Relaxed point defects in Tl2HfS3 (P21/m)

Each is one defect in a periodic cell, named by the atoms that it adds and removes. Nearby atoms may have rearranged, and its site needn't be the most stable one. Unless it was free, the lattice is the bulk crystal's, which may come from another functional.

One S vacancy (Hf12S35Tl24), relaxed in r2SCAN:
71
Lattice="-6.5705 0 -10.3266 14.5783 -11.2789 10.3076 -14.5783 -11.2789 -10.3076" pbc="T T T"
S -17.879 -10.339 -17.739
Tl -15.878 -14.082 -15.541
Tl -15.862 -10.339 -15.535
S -13.015 -14.167 -13.488
S -13.001 -10.339 -13.49
S -13.015 -6.511 -13.488
Hf -11.051 -14.115 -12.017
Tl -14.74 -12.262 -12.029
Hf -11.018 -10.339 -12.025
Hf -11.051 -6.563 -12.017
S -12.041 -12.22 -10.517
S -12.041 -8.458 -10.517
S -9.145 -14.101 -10.166
S -9.136 -10.339 -10.166
S -9.145 -6.577 -10.166
S -9.137 -17.872 -10.133
Hf -10.131 -15.946 -8.662
Tl -6.382 -14.06 -8.722
Hf -10.131 -12.214 -8.667
Tl -6.368 -10.339 -8.654
Hf -10.131 -8.464 -8.667
Tl -6.382 -6.618 -8.722
Tl -6.351 -17.864 -8.625
Tl -6.351 -2.814 -8.625
S -3.319 -17.869 -7.451
S -3.319 -2.809 -7.451
S -3.328 -14.115 -7.427
S -3.311 -10.339 -7.436
S -3.328 -6.563 -7.427
S -8.149 -15.957 -7.2
S -8.156 -12.215 -7.2
S -8.156 -8.463 -7.2
Tl -1.299 -17.875 -5.234
Tl -5.274 -16.104 -5.156
Tl -1.286 -14.134 -5.216
Tl -1.279 -10.339 -5.183
Tl -1.286 -6.544 -5.216
Tl -5.274 -4.574 -5.156
Tl -5.281 -12.258 -5.121
Tl -5.281 -8.42 -5.121
S 1.556 -14.006 -3.133
S 1.556 -6.672 -3.133
S -3.301 -19.783 -2.892
S -3.281 -16.017 -2.899
S -3.265 -12.238 -2.902
S -3.265 -8.44 -2.902
S -3.281 -4.661 -2.899
Tl -0.075 -12.017 -1.8
Tl -0.075 -8.661 -1.8
Tl -0.162 -19.695 -1.722
Tl -0.274 -15.883 -1.654
Hf 3.558 -14.08 -1.671
Hf 3.558 -6.598 -1.671
Tl -0.274 -4.795 -1.654
Hf 3.882 -10.339 -1.418
S 2.539 -15.958 -0.195
S 2.57 -12.153 -0.191
S 2.57 -8.525 -0.191
S 2.539 -4.72 -0.195
S 5.441 -14.085 0.174
S 5.6 -10.339 0.252
Hf 4.448 -16.011 1.645
Hf 4.433 -12.267 1.728
Hf 4.433 -8.411 1.728
Tl 8.39 -10.339 1.76
S 6.429 -16 3.107
S 6.417 -12.223 3.162
S 6.417 -8.455 3.162
Tl 9.121 -12.019 5.374
Tl 9.121 -8.659 5.374
S 11.277 -12.174 7.416
